Relaxed structures from a DFT study of the gas-phase oxidative addition Rh(acac)(cod) + SiH2Cl2 → RhH(SiHCl2)(acac)(cod); acac: acetylacetonate, cod: 1,5-cyclooctadiene

They can include metastable forms and fragments. Learned potentials proposed many of the starting structures.

A free molecule (13 C, 2 Cl, 21 H, 2 O, 1 Rh and 1 Si atoms, singlet), relaxed in ωB97X-D3(BJ):
40
pbc="F F F"
Rh -0.744 0.302 -0.097
C 1.926 -2.48 -2.272
H 1.464 -2.432 -3.272
H 2.803 -1.817 -2.278
H 2.235 -3.515 -2.077
C 0.911 -1.976 -1.271
O 0.749 -0.727 -1.248
C 0.219 -2.921 -0.478
H 0.502 -3.967 -0.593
C -0.868 -2.649 0.359
C -1.567 -3.793 1.055
H -2.587 -3.879 0.649
H -1.659 -3.567 2.128
H -1.044 -4.749 0.92
O -1.387 -1.507 0.604
C 0.227 2.002 -1
H -0.063 1.972 -2.055
C -0.722 2.493 -0.105
H -1.67 2.808 -0.543
C -0.397 3.115 1.25
H -1.165 3.871 1.469
H 0.547 3.671 1.157
C -0.334 2.142 2.443
H 0.219 2.616 3.274
H -1.355 1.973 2.814
C 0.267 0.785 2.144
H -0.179 -0.063 2.673
C 1.346 0.538 1.363
H 1.688 -0.499 1.284
C 2.179 1.593 0.667
H 2.204 2.498 1.29
H 3.219 1.237 0.615
C 1.722 1.935 -0.768
H 2.162 2.902 -1.071
H 2.12 1.181 -1.459
Cl -2.882 1.754 -2.678
Si -2.424 0.058 -1.567
H -3.719 -0.372 -1
Cl -1.977 -1.396 -2.973
H -1.967 0.863 0.647
